Relaxed surfaces of Te3Al6Sb4 (Imm2)

Miller indices refer to the conventional cell with roughly a = 4.3 Å, b = 30.1 Å, c = 6.1 Å. A slab's termination, or an adsorbate's site, needn't be the most stable one. Unless it was free, the lattice is the bulk crystal's, which may come from another functional.

A (110) slab (18 Al, 12 Sb and 9 Te atoms), relaxed in r2SCAN+rVV10:
39
Lattice="6.1307 0 0 -3.0654 15.1652 0 0 0 26.4723" pbc="T T F"
Te 4.627 2.451 7.069
Sb 4.394 6.812 7.419
Al -0.467 4.584 7.962
Sb -1.718 11.08 8.138
Al -0.488 8.799 8.596
Te 1.624 0.012 8.658
Al 3.164 2.045 9.165
Al -0.358 13.001 9.3
Sb 1.592 4.208 9.563
Al 3.097 6.408 9.735
Sb 1.553 8.537 10.236
Al 3.099 10.701 10.431
Te 1.687 12.924 10.953
Te 4.746 1.689 11.323
Al 0.003 3.935 11.693
Sb 4.579 6.08 11.948
Al -0.013 8.213 12.382
Sb -1.535 10.396 12.636
Al 0.052 12.507 13.062
Te -1.493 14.557 13.236
Al 3.118 1.442 13.41
Sb 1.531 3.553 13.837
Al 3.052 5.737 14.09
Sb 1.514 7.869 14.524
Al 3.068 10.014 14.779
Te 1.681 12.26 15.149
Te 4.752 1.025 15.519
Al 0.033 3.248 16.041
Sb 4.619 5.412 16.236
Al 0.031 7.541 16.737
Sb -1.473 9.742 16.909
Al 2.708 0.948 17.173
Al 0.098 11.904 17.308
Te -1.441 13.937 17.814
Al 2.578 5.15 17.876
Sb 1.348 2.87 18.334
Al 2.598 9.365 18.51
Sb 1.329 7.137 19.053
Te 1.562 11.498 19.403

A (100) slab (30 Al, 20 Sb and 15 Te atoms), relaxed in r2SCAN+rVV10:
65
Lattice="6.1307 0 0 0 30.0249 0 0 0 22.8687" pbc="T T F"
Te 1.822 0 6.686
Sb 1.325 8.531 6.807
Sb 1.325 21.494 6.807
Sb 1.353 4.187 6.861
Sb 1.353 25.838 6.861
Te 1.55 12.87 7.07
Te 1.55 17.155 7.07
Al 2.59 6.407 7.631
Al 2.59 23.618 7.631
Al 2.727 2.151 7.721
Al 2.619 10.666 7.655
Al 2.619 19.359 7.655
Al 2.727 27.874 7.721
Al 0.048 4.244 9.196
Al 0.054 8.597 9.179
Al 0.11 13.014 9.231
Te 4.639 15.012 9.206
Al 0.11 17.011 9.231
Al 0.054 21.427 9.179
Al 0.048 25.781 9.196
Te 4.784 1.94 9.332
Sb 4.638 6.4 9.274
Sb 4.676 10.786 9.28
Sb 4.676 19.239 9.28
Sb 4.638 23.625 9.274
Te 4.784 28.085 9.332
Te 1.59 0 11.434
Al 3.128 2.075 11.434
Sb 1.534 4.208 11.434
Al 3.073 6.419 11.434
Sb 1.517 8.565 11.434
Al 3.096 10.737 11.434
Te 1.666 12.967 11.434
Te 1.666 17.058 11.434
Al 3.096 19.288 11.434
Sb 1.517 21.46 11.434
Al 3.073 23.606 11.434
Sb 1.534 25.817 11.434
Al 3.128 27.95 11.434
Te 4.784 1.94 13.536
Te 4.784 28.085 13.536
Sb 4.638 6.4 13.595
Sb 4.676 10.786 13.589
Al 0.11 13.014 13.638
Al 0.11 17.011 13.638
Sb 4.676 19.239 13.589
Sb 4.638 23.625 13.595
Al 0.048 4.244 13.673
Al 0.054 8.597 13.689
Te 4.639 15.012 13.663
Al 0.054 21.427 13.689
Al 0.048 25.781 13.673
Al 2.727 2.151 15.148
Al 2.727 27.874 15.148
Al 2.59 6.407 15.238
Al 2.619 10.666 15.214
Al 2.619 19.359 15.214
Al 2.59 23.618 15.238
Te 1.55 12.87 15.798
Te 1.55 17.155 15.798
Sb 1.353 4.187 16.008
Sb 1.353 25.838 16.008
Sb 1.325 8.531 16.061
Sb 1.325 21.494 16.061
Te 1.822 0 16.183

A (172) slab (30 Al, 20 Sb and 15 Te atoms), relaxed in r2SCAN+rVV10 with the first 13 atoms held:
65
Lattice="10.5523 0 0 -3.5951 17.3674 0 0 0 23.119" pbc="T T F"
Te 4.286 4.414 11.498
Te 0.828 6.704 11.501
Al 8.686 6.785 11.456
Al 5.129 9.34 11.453
Sb 7.783 9.298 11.455
Al 1.592 11.848 11.456
Sb 4.244 11.847 11.477
Al -1.936 14.378 11.485
Sb 0.715 14.361 11.496
Sb -2.803 16.895 11.544
Al 5.096 16.876 11.507
Al 5.19 2.023 11.573
Te 7.886 2.024 11.666
Te 4.12 4.184 6.632
Sb 4.283 12.096 6.856
Sb 0.798 14.58 6.866
Sb -2.694 17.098 6.877
Sb 7.968 2.256 6.956
Te 7.658 9.358 7.125
Te 0.874 6.824 7.18
Al 5.453 2.292 7.714
Al 1.793 12.283 7.655
Al -1.697 14.787 7.657
Al 5.358 17.301 7.674
Al 5.249 9.866 7.77
Al 1.943 4.624 7.858
Al -1.994 10.555 9.234
Al 5.061 13.097 9.234
Al 1.538 15.578 9.247
Al 1.607 0.696 9.266
Te 7.816 5.679 9.307
Te 4.296 7.951 9.311
Al 1.606 8.059 9.326
Sb 0.672 10.554 9.28
Sb 7.725 13.094 9.317
Sb 4.204 15.62 9.326
Sb 4.271 0.725 9.446
Al 8.638 3.254 9.36
Te 0.805 3.196 9.717
Sb 4.276 7.998 13.565
Sb 0.709 10.554 13.61
Sb 7.714 13.019 13.609
Al 1.823 0.827 13.67
Te 7.923 5.417 13.656
Al 5.213 5.479 13.662
Al 1.609 8.048 13.705
Al -1.961 10.495 13.723
Al 1.565 15.618 13.737
Sb 4.241 15.588 13.667
Te 0.585 3.074 13.849
Al 5.046 13.048 13.755
Te 4.473 0.831 13.884
Al 2.013 4.712 15.14
Al 8.941 7.226 15.242
Al 5.384 9.668 15.268
Al 1.887 12.2 15.29
Al -1.534 14.567 15.25
Al 5.29 17.212 15.48
Te 4.445 4.464 15.908
Te -2.605 16.868 15.895
Sb 0.887 6.957 16.004
Sb 7.875 9.472 16.098
Sb 4.371 11.954 16.106
Sb 0.913 14.514 16.117
Te 7.692 1.657 16.461

A (141) slab (48 Al, 32 Sb and 24 Te atoms), relaxed in r2SCAN+rVV10 with the first 38 atoms held:
104
Lattice="14.9703 0 0 1.1849 16.5789 0 0 0 27.0199" pbc="T T F"
Sb 3.66 8.923 11.252
Sb 11.145 8.923 11.252
Te 5.051 1.405 11.7
Te 12.536 1.405 11.7
Al 1.154 8.563 12.04
Al 8.639 8.563 12.04
Sb 7.417 10.923 12.2
Sb 14.902 10.923 12.2
Al 2.484 1.099 12.466
Al 9.969 1.099 12.466
Sb 1.211 3.444 12.58
Sb 8.696 3.444 12.58
Al 4.908 10.525 12.967
Al 12.393 10.525 12.967
Te 3.773 12.903 13.204
Te 11.258 12.903 13.204
Al 6.186 3.109 13.377
Al 13.672 3.109 13.377
Sb 4.939 5.453 13.51
Sb 12.424 5.453 13.51
Al 1.205 12.511 13.929
Al 8.69 12.511 13.929
Te 7.415 14.727 13.981
Te 14.9 14.727 13.981
Al 2.433 5.077 14.291
Al 9.918 5.077 14.291
Sb 1.196 7.43 14.437
Sb 8.681 7.43 14.437
Te 3.773 16.491 14.885
Te 11.258 16.491 14.885
Al 6.175 7.071 15.225
Al 13.66 7.071 15.225
Sb 4.953 9.431 15.385
Sb 12.438 9.431 15.385
Al 1.205 16.185 15.651
Al 8.69 16.185 15.651
Sb 6.232 1.951 15.765
Sb 13.717 1.951 15.765
Te 11.568 1.22 7.443
Te 3.993 1.253 7.446
Sb 2.863 7.578 7.407
Sb 13.867 10.361 7.679
Sb 6.113 10.699 7.652
Al 15.437 8.31 8.387
Te 15.021 2.906 8.526
Te 7.508 2.961 8.454
Sb 2.5 12.297 8.599
Sb 10.004 12.411 8.604
Al 6.832 8.589 8.757
Al 3.694 9.865 8.773
Al 5.036 2.97 9.085
Sb 11.183 5.172 9.059
Al 11.635 10.381 9.107
Al 12.535 2.907 9.224
Sb 3.527 5.304 9.277
Al 12.551 16.319 9.41
Al 5.06 16.356 9.454
Al 15.081 11.773 9.62
Al 7.603 11.825 9.651
Al 8.87 4.433 10.062
Al 1.109 4.557 10.154
Te 6.23 14.147 10.225
Te 13.715 14.123 10.209
Sb 7.449 6.769 10.442
Sb 14.817 6.867 10.467
Al 3.669 13.505 10.64
Te 2.682 16.053 10.589
Te 10.154 16.106 10.575
Al 11.156 13.595 10.67
Al 12.257 6.497 11.053
Al 4.857 6.6 11.149
Al 2.448 8.978 16.244
Al 9.938 9.003 16.236
Te 1.307 11.406 16.36
Te 8.795 11.425 16.365
Al 3.727 1.622 16.645
Al 11.234 1.648 16.616
Sb 2.377 3.927 16.694
Sb 9.928 3.975 16.69
Al 6.278 10.965 17.159
Al 13.75 11.009 17.156
Te 4.784 13.088 17.409
Te 12.276 13.163 17.444
Sb 13.733 5.83 17.624
Al 7.531 3.299 17.659
Al 14.896 3.386 17.724
Sb 6.237 5.726 17.69
Al 3.596 5.894 17.917
Al 11.13 5.974 17.897
Te 1.208 15.064 18.091
Al 6.026 15.145 18.137
Te 8.701 15.206 18.152
Al 13.507 15.213 18.243
Al 8.575 1.064 18.675
Al 7.554 7.799 18.683
Al 15.057 7.85 18.681
Sb 2.674 8.164 18.81
Sb 10.127 8.193 18.806
Sb 3.76 0.719 19.138
Al 1.095 0.704 19.18
Sb 11.236 0.885 19.153
Te 6.295 9.839 19.495
Te 13.794 9.89 19.495
Sb 14.698 2.578 20.17
